Relaxed structures from a DFT study of these cases:
- atomic F on the Al-terminated γ-TiAl(110) surface; indices of the four-atom cell, 1.5 F atoms/nm²
- subsurface interstitial F under the Al-terminated γ-TiAl(110) surface; indices of the four-atom cell, 1.5 F atoms/nm²
- inward diffusion of F at the Al-terminated γ-TiAl(110) surface; indices of the four-atom cell, 1.5 F atoms/nm²
- outward diffusion of F at the Al-terminated γ-TiAl(110) surface; indices of the four-atom cell, 1.5 F atoms/nm²
- the transition state for diffusion of F into the Al-terminated γ-TiAl(110) surface; indices of the four-atom cell, 1.5 F atoms/nm²

They can include metastable forms, forms that only their symmetry keeps from distorting, and reference structures, such as a clean host or a free molecule. Many lattices were held, and may come from another functional. Learned potentials proposed many of the starting structures, and made any amorphous part.

A slab (30 Al, 1 F and 24 Ti atoms), relaxed in rev-vdW-DF2 with the first 18 atoms held:
55
Lattice="8.5959 0 0 -2.7507 7.9604 0 0 0 24.7" pbc="T T F"
Al 4.298 0 5.5
Al -0.459 1.327 5.5
Al 3.381 2.654 5.5
Al -1.375 3.98 5.5
Al 2.464 5.307 5.5
Al -2.292 6.634 5.5
Ti 1.92 0.663 6.904
Ti 5.759 1.99 6.904
Ti 1.003 3.317 6.904
Ti 4.842 4.644 6.904
Ti 0.086 5.97 6.904
Ti 3.925 7.297 6.904
Al 4.298 0 8.307
Al -0.459 1.327 8.307
Al 3.381 2.654 8.307
Al -1.375 3.98 8.307
Al 2.464 5.307 8.307
Al -2.292 6.634 8.307
Ti 1.923 0.665 9.73
Ti 5.758 1.989 9.731
Ti 1.004 3.318 9.731
Ti 4.839 4.643 9.73
Ti 0.088 5.971 9.727
Ti 3.923 7.297 9.727
Al 4.298 0.003 11.118
Al -0.455 1.329 11.116
Al 3.381 2.654 11.117
Al 7.216 3.978 11.116
Al 2.465 5.305 11.118
Al -2.292 6.634 11.112
Ti 1.929 0.667 12.503
Ti 5.755 1.989 12.51
Ti 1.006 3.319 12.51
Ti 4.833 4.642 12.503
Ti 0.088 5.972 12.497
Ti 3.923 7.297 12.497
Al -0.454 1.334 13.913
Al 3.381 2.654 13.944
Al 7.215 3.974 13.913
Al 2.462 5.312 13.927
Al -2.292 6.634 13.9
Al 1.549 7.957 13.927
Ti 0.041 5.953 15.271
Ti 3.971 7.313 15.271
Ti 1.914 0.66 15.353
Ti 5.761 1.987 15.351
Ti 1.001 3.319 15.351
Ti 4.848 4.646 15.354
Al 4.284 0.038 16.711
Al 8.121 1.319 16.659
Al 3.38 2.652 16.679
Al -1.358 3.987 16.658
Al 2.479 5.266 16.711
Al -2.292 6.633 16.655
F 2.008 6.633 17.941

A slab (30 Al, 1 F and 24 Ti atoms), relaxed in rev-vdW-DF2 with the first 18 atoms held:
55
Lattice="8.5959 0 0 -2.7507 7.9604 0 0 0 24.7" pbc="T T F"
Al 4.298 0 5.5
Al -0.459 1.327 5.5
Al 3.381 2.654 5.5
Al -1.375 3.98 5.5
Al 2.464 5.307 5.5
Al -2.292 6.634 5.5
Ti 1.92 0.663 6.904
Ti 5.759 1.99 6.904
Ti 1.003 3.317 6.904
Ti 4.842 4.644 6.904
Ti 0.086 5.97 6.904
Ti 3.925 7.297 6.904
Al 4.298 0 8.307
Al -0.459 1.327 8.307
Al 3.381 2.654 8.307
Al -1.375 3.98 8.307
Al 2.464 5.307 8.307
Al -2.292 6.634 8.307
Ti 1.92 0.663 9.731
Ti 5.759 1.989 9.725
Ti 1.004 3.316 9.726
Ti 4.843 4.644 9.728
Ti 0.086 5.969 9.73
Ti 3.924 7.296 9.73
Al 8.133 1.32 11.114
Al 3.39 2.655 11.114
Al 7.212 3.978 11.11
Al 2.473 5.311 11.119
Al 6.299 6.634 11.119
Al 1.553 7.959 11.12
Ti 1.921 0.662 12.502
Ti 5.759 1.986 12.509
Ti 1.005 3.316 12.473
Ti 4.849 4.646 12.519
Ti 0.079 5.965 12.495
Ti 3.931 7.296 12.529
Al 8.129 1.315 13.916
Al 3.411 2.658 13.923
Al 7.205 3.97 13.907
Al 2.482 5.319 13.937
Al -2.291 6.64 13.932
Al 1.565 7.959 13.937
Ti 1.011 3.303 15.219
Ti 1.909 0.674 15.319
Ti 0.037 5.948 15.286
Ti 5.768 1.983 15.396
Ti 4.839 4.658 15.419
Ti 3.931 7.284 15.425
Al -0.374 1.386 16.644
Al 3.344 2.654 16.645
Al -1.271 3.973 16.636
Al 2.234 5.222 16.64
Al 1.516 7.933 16.655
Al -1.941 6.761 16.846
F 4.921 6.154 17.089

A slab (30 Al, 1 F and 24 Ti atoms), relaxed in rev-vdW-DF2 with the first 18 atoms held:
55
Lattice="8.5959 0 0 -2.7507 7.9604 0 0 0 24.7" pbc="T T F"
Al 4.298 0 5.5
Al -0.459 1.327 5.5
Al 3.381 2.654 5.5
Al -1.375 3.98 5.5
Al 2.464 5.307 5.5
Al -2.292 6.634 5.5
Ti 1.92 0.663 6.904
Ti 5.759 1.99 6.904
Ti 1.003 3.317 6.904
Ti 4.842 4.644 6.904
Ti 0.086 5.97 6.904
Ti 3.925 7.297 6.904
Al 4.298 0 8.307
Al -0.459 1.327 8.307
Al 3.381 2.654 8.307
Al -1.375 3.98 8.307
Al 2.464 5.307 8.307
Al -2.292 6.634 8.307
Ti 1.921 0.664 9.73
Ti 5.76 1.991 9.732
Ti 1.002 3.317 9.732
Ti 4.841 4.644 9.73
Ti 0.086 5.971 9.727
Ti 3.925 7.297 9.727
Al 4.298 0.002 11.117
Al -0.459 1.329 11.117
Al 3.381 2.655 11.124
Al -1.376 3.98 11.117
Al 2.464 5.308 11.117
Al -2.293 6.635 11.114
Ti 1.917 0.667 12.503
Ti 5.76 1.994 12.508
Ti 1.001 3.318 12.508
Ti 4.844 4.645 12.503
Ti 0.078 5.97 12.498
Ti 3.931 7.303 12.498
Al -0.457 1.338 13.93
Al 3.379 2.658 13.928
Al 7.215 3.977 13.931
Al 2.461 5.318 13.913
Al -2.294 6.638 13.923
Al 1.548 7.957 13.913
Ti 1.944 0.675 15.343
Ti 4.816 4.641 15.343
Ti 0.061 5.962 15.332
Ti 3.947 7.314 15.334
Ti 5.735 1.98 15.353
Ti 1.024 3.335 15.352
Al 2.454 5.345 16.632
Al 1.553 7.93 16.633
Al -0.426 1.349 16.67
Al 7.184 3.968 16.671
Al -2.294 6.639 16.657
Al 3.373 2.656 16.952
F 3.379 2.661 18.652

A slab (30 Al, 1 F and 24 Ti atoms), relaxed in rev-vdW-DF2 with the first 18 atoms held:
55
Lattice="8.5959 0 0 -2.7507 7.9604 0 0 0 24.7" pbc="T T F"
Al 4.298 0 5.5
Al -0.459 1.327 5.5
Al 3.381 2.654 5.5
Al -1.375 3.98 5.5
Al 2.464 5.307 5.5
Al -2.292 6.634 5.5
Ti 1.92 0.663 6.904
Ti 5.759 1.99 6.904
Ti 1.003 3.317 6.904
Ti 4.842 4.644 6.904
Ti 0.086 5.97 6.904
Ti 3.925 7.297 6.904
Al 4.298 0 8.307
Al -0.459 1.327 8.307
Al 3.381 2.654 8.307
Al -1.375 3.98 8.307
Al 2.464 5.307 8.307
Al -2.292 6.634 8.307
Ti 1.919 0.664 9.727
Ti 5.766 1.988 9.728
Ti 0.997 3.314 9.724
Ti 4.846 4.645 9.72
Ti 0.084 5.971 9.74
Ti 3.931 7.302 9.723
Al 4.3 0.005 11.098
Al 3.378 2.642 11.09
Al 2.458 5.31 11.087
Al -0.458 1.329 11.152
Al 7.217 3.979 11.159
Al 6.3 6.631 11.154
Ti 1.978 0.683 12.512
Ti 5.709 1.954 12.521
Ti 1.079 3.341 12.516
Ti 4.695 4.59 12.484
Ti 0.178 6.002 12.509
Ti 3.865 7.294 12.511
Al -1.216 3.775 13.925
Al -2.306 6.883 13.918
Al 4.309 0.01 13.979
Al 8.131 1.324 13.956
Al 3.393 2.642 13.998
Al 2.485 5.311 13.988
F 5.99 5.034 14.07
Ti 1.925 0.641 15.382
Ti 1.016 3.325 15.383
Ti 0.186 6.003 15.371
Ti 5.738 1.973 15.489
Ti 3.891 7.29 15.472
Ti 4.652 4.561 15.609
Al -0.428 1.329 16.717
Al -1.339 4.002 16.697
Al -2.264 6.621 16.694
Al 3.301 2.58 16.797
Al 2.374 5.297 16.806
Al 1.501 7.948 16.752

A slab (30 Al, 1 F and 24 Ti atoms), relaxed in rev-vdW-DF2 with the first 18 atoms held:
55
Lattice="8.5959 0 0 -2.7507 7.9604 0 0 0 24.7" pbc="T T F"
Al 4.298 0 5.5
Al -0.459 1.327 5.5
Al 3.381 2.654 5.5
Al -1.375 3.98 5.5
Al 2.464 5.307 5.5
Al -2.292 6.634 5.5
Ti 1.92 0.663 6.904
Ti 5.759 1.99 6.904
Ti 1.003 3.317 6.904
Ti 4.842 4.644 6.904
Ti 0.086 5.97 6.904
Ti 3.925 7.297 6.904
Al 4.298 0 8.307
Al -0.459 1.327 8.307
Al 3.381 2.654 8.307
Al -1.375 3.98 8.307
Al 2.464 5.307 8.307
Al -2.292 6.634 8.307
Ti 1.907 0.667 9.717
Ti 5.773 2.005 9.718
Ti 0.989 3.302 9.719
Ti 4.855 4.641 9.717
Ti 0.095 5.974 9.769
Ti 3.917 7.293 9.769
Al 4.276 0.064 11.064
Al -0.461 1.331 11.125
Al 3.381 2.654 11.12
Al -1.374 3.977 11.124
Al 2.486 5.245 11.065
Al -2.293 6.634 11.122
Ti 1.901 0.658 12.521
Ti 5.771 1.993 12.522
Ti 0.99 3.316 12.522
Ti 4.86 4.652 12.521
Ti 0.013 5.943 12.523
Ti 3.995 7.326 12.525
F 1.999 6.634 13.309
Al -0.459 1.333 13.969
Al 3.381 2.656 13.953
Al 7.22 3.977 13.969
Al -2.292 6.635 13.973
Al 4.203 0.276 14.076
Al 2.56 5.036 14.075
Ti 1.89 0.652 15.416
Ti 5.791 2 15.424
Ti 0.969 3.311 15.424
Ti 4.872 4.659 15.416
Ti -0.016 5.935 15.478
Ti 4.027 7.336 15.477
Al 3.38 2.655 16.7
Al 2.457 5.345 16.719
Al 1.554 7.926 16.72
Al -0.456 1.341 16.754
Al 7.216 3.971 16.755
Al -2.293 6.637 16.77

A slab (30 Al, 1 F and 24 Ti atoms), relaxed in rev-vdW-DF2 with the first 18 atoms held:
55
Lattice="8.5959 0 0 -2.7507 7.9604 0 0 0 24.7" pbc="T T F"
Al 4.298 0 5.5
Al -0.459 1.327 5.5
Al 3.381 2.654 5.5
Al -1.375 3.98 5.5
Al 2.464 5.307 5.5
Al -2.292 6.634 5.5
Ti 1.92 0.663 6.904
Ti 5.759 1.99 6.904
Ti 1.003 3.317 6.904
Ti 4.842 4.644 6.904
Ti 0.086 5.97 6.904
Ti 3.925 7.297 6.904
Al 4.298 0 8.307
Al -0.459 1.327 8.307
Al 3.381 2.654 8.307
Al -1.375 3.98 8.307
Al 2.464 5.307 8.307
Al -2.292 6.634 8.307
Ti 1.975 0.679 9.733
Ti 5.687 1.966 9.691
Ti 1.074 3.342 9.69
Ti 4.786 4.63 9.734
Ti 0.137 5.995 9.738
Ti 3.873 7.273 9.738
Al -0.358 1.047 11.019
Al -1.474 4.263 11.019
Al -2.293 6.635 11.141
Al 4.301 0.003 11.161
Al 3.38 2.655 11.153
Al 2.459 5.307 11.16
F 7.667 2.651 11.761
Ti 1.932 0.669 12.561
Ti 5.693 1.968 12.557
Ti 1.059 3.341 12.552
Ti 4.827 4.642 12.561
Ti 0.087 5.973 12.56
Ti 3.919 7.298 12.56
Al 4.302 0 13.989
Al 8.158 1.262 14.046
Al 3.378 2.656 13.986
Al -1.4 4.049 14.047
Al 2.456 5.31 13.988
Al 6.301 6.636 13.993
Ti 1.933 0.656 15.436
Ti 5.782 2.004 15.37
Ti 0.975 3.306 15.369
Ti 4.826 4.655 15.435
Ti 0.097 5.996 15.431
Ti 3.91 7.275 15.43
Al 4.308 0.019 16.734
Al 8.137 1.318 16.741
Al 3.378 2.656 16.718
Al -1.379 3.994 16.742
Al 2.45 5.29 16.732
Al 6.301 6.636 16.742

A slab (30 Al, 1 F and 24 Ti atoms), relaxed in rev-vdW-DF2 with the first 18 atoms held:
55
Lattice="8.5959 0 0 -2.7507 7.9604 0 0 0 24.7" pbc="T T F"
Al 4.298 0 5.5
Al -0.459 1.327 5.5
Al 3.381 2.654 5.5
Al -1.375 3.98 5.5
Al 2.464 5.307 5.5
Al -2.292 6.634 5.5
Ti 1.92 0.663 6.904
Ti 5.759 1.99 6.904
Ti 1.003 3.317 6.904
Ti 4.842 4.644 6.904
Ti 0.086 5.97 6.904
Ti 3.925 7.297 6.904
Al 4.298 0 8.307
Al -0.459 1.327 8.307
Al 3.381 2.654 8.307
Al -1.375 3.98 8.307
Al 2.464 5.307 8.307
Al -2.292 6.634 8.307
Ti 1.926 0.659 9.717
Ti 5.755 1.991 9.724
Ti 1.011 3.325 9.724
Ti 4.843 4.643 9.744
Ti 0.081 5.971 9.734
Ti 3.925 7.293 9.722
Al -0.436 1.338 11.101
Al 3.371 2.656 11.117
Al 7.22 3.978 11.125
Al 2.463 5.308 11.116
Al 6.301 6.631 11.119
Al 1.556 7.959 11.131
Ti 1.909 0.636 12.48
Ti 5.696 2.03 12.47
Ti 0.998 3.348 12.499
Ti 4.834 4.64 12.534
Ti 0.066 5.957 12.514
Ti 3.907 7.236 12.467
F 6.745 0.853 13.954
Al -0.085 1.463 13.968
Al 3.378 2.632 13.963
Al -1.355 4.002 13.962
Al 2.468 5.332 13.962
Al -2.26 6.626 13.961
Al 1.429 7.916 13.954
Ti 1.91 0.619 15.436
Ti 1.009 3.365 15.421
Ti 4.827 4.631 15.408
Ti 0.065 5.952 15.409
Ti 5.72 2.029 15.471
Ti 3.942 7.253 15.465
Al 3.371 2.654 16.716
Al -1.374 3.976 16.725
Al 2.472 5.318 16.719
Al 6.304 6.618 16.734
Al 1.568 7.953 16.696
Al -0.402 1.355 16.761

A slab (30 Al, 1 F and 24 Ti atoms), relaxed in rev-vdW-DF2 with the first 18 atoms held:
55
Lattice="8.5959 0 0 -2.7507 7.9604 0 0 0 24.7" pbc="T T F"
Al 4.298 0 5.5
Al -0.459 1.327 5.5
Al 3.381 2.654 5.5
Al -1.375 3.98 5.5
Al 2.464 5.307 5.5
Al -2.292 6.634 5.5
Ti 1.92 0.663 6.904
Ti 5.759 1.99 6.904
Ti 1.003 3.317 6.904
Ti 4.842 4.644 6.904
Ti 0.086 5.97 6.904
Ti 3.925 7.297 6.904
Al 4.298 0 8.307
Al -0.459 1.327 8.307
Al 3.381 2.654 8.307
Al -1.375 3.98 8.307
Al 2.464 5.307 8.307
Al -2.292 6.634 8.307
Ti 1.92 0.663 9.727
Ti 5.76 1.991 9.728
Ti 1.003 3.316 9.73
Ti 4.842 4.643 9.732
Ti 0.086 5.97 9.731
Ti 3.925 7.296 9.726
Al 4.307 0.002 11.115
Al 8.129 1.325 11.112
Al 3.389 2.658 11.12
Al 7.216 3.981 11.12
Al 2.47 5.306 11.121
Al 6.299 6.627 11.115
Ti 1.922 0.664 12.474
Ti 5.764 1.994 12.52
Ti 0.996 3.314 12.497
Ti 4.846 4.643 12.529
Ti 0.087 5.97 12.503
Ti 3.923 7.293 12.51
Al 4.326 0.007 13.925
Al 8.121 1.319 13.909
Al 3.398 2.667 13.939
Al -1.374 3.987 13.932
Al 2.48 5.308 13.938
Al 6.294 6.624 13.917
Ti 1.927 0.651 15.224
Ti 0.957 3.298 15.29
Ti 0.072 5.983 15.323
Ti 5.757 2.006 15.419
Ti 4.842 4.632 15.423
Ti 3.933 7.293 15.396
Al 4.261 0.003 16.646
Al -0.355 1.323 16.637
Al 3.149 2.569 16.647
Al -2.211 6.694 16.644
Al 2.434 5.285 16.66
Al -1.026 4.107 16.849
F 5.833 3.502 17.079

A slab (30 Al, 1 F and 24 Ti atoms), relaxed in rev-vdW-DF2 with the first 18 atoms held:
55
Lattice="8.5959 0 0 -2.7507 7.9604 0 0 0 24.7" pbc="T T F"
Al 4.298 0 5.5
Al -0.459 1.327 5.5
Al 3.381 2.654 5.5
Al -1.375 3.98 5.5
Al 2.464 5.307 5.5
Al -2.292 6.634 5.5
Ti 1.92 0.663 6.904
Ti 5.759 1.99 6.904
Ti 1.003 3.317 6.904
Ti 4.842 4.644 6.904
Ti 0.086 5.97 6.904
Ti 3.925 7.297 6.904
Al 4.298 0 8.307
Al -0.459 1.327 8.307
Al 3.381 2.654 8.307
Al -1.375 3.98 8.307
Al 2.464 5.307 8.307
Al -2.292 6.634 8.307
Ti 1.037 3.311 9.733
Ti 0.107 5.998 9.733
Ti 3.918 7.293 9.747
Ti 1.925 0.666 9.752
Ti 5.748 1.97 9.753
Ti 4.816 4.652 9.751
Al 7.168 3.967 10.901
Al 4.305 0.019 11.134
Al 3.4 2.64 11.134
Al 2.453 5.31 11.142
Al 8.135 1.328 11.166
Al 6.298 6.63 11.168
Ti 1.948 0.675 12.574
Ti 5.691 1.948 12.577
Ti 1.173 3.302 12.559
F -0.732 4.199 12.634
Ti 4.726 4.627 12.574
Ti 0.195 6.087 12.558
Ti 3.873 7.282 12.566
Al 4.294 0.011 14.038
Al 8.132 1.329 14.011
Al 3.391 2.64 14.042
Al 2.435 5.308 14.034
Al 6.295 6.63 14.006
Al 7.14 3.962 14.341
Ti 1.906 0.661 15.468
Ti 5.743 1.968 15.458
Ti 1.039 3.317 15.515
Ti 4.797 4.651 15.455
Ti 0.107 5.997 15.513
Ti 3.909 7.294 15.452
Al 4.3 0.012 16.796
Al 8.121 1.328 16.762
Al 3.388 2.643 16.8
Al 2.471 5.321 16.809
Al 6.282 6.623 16.758
Al 7.207 3.981 16.911
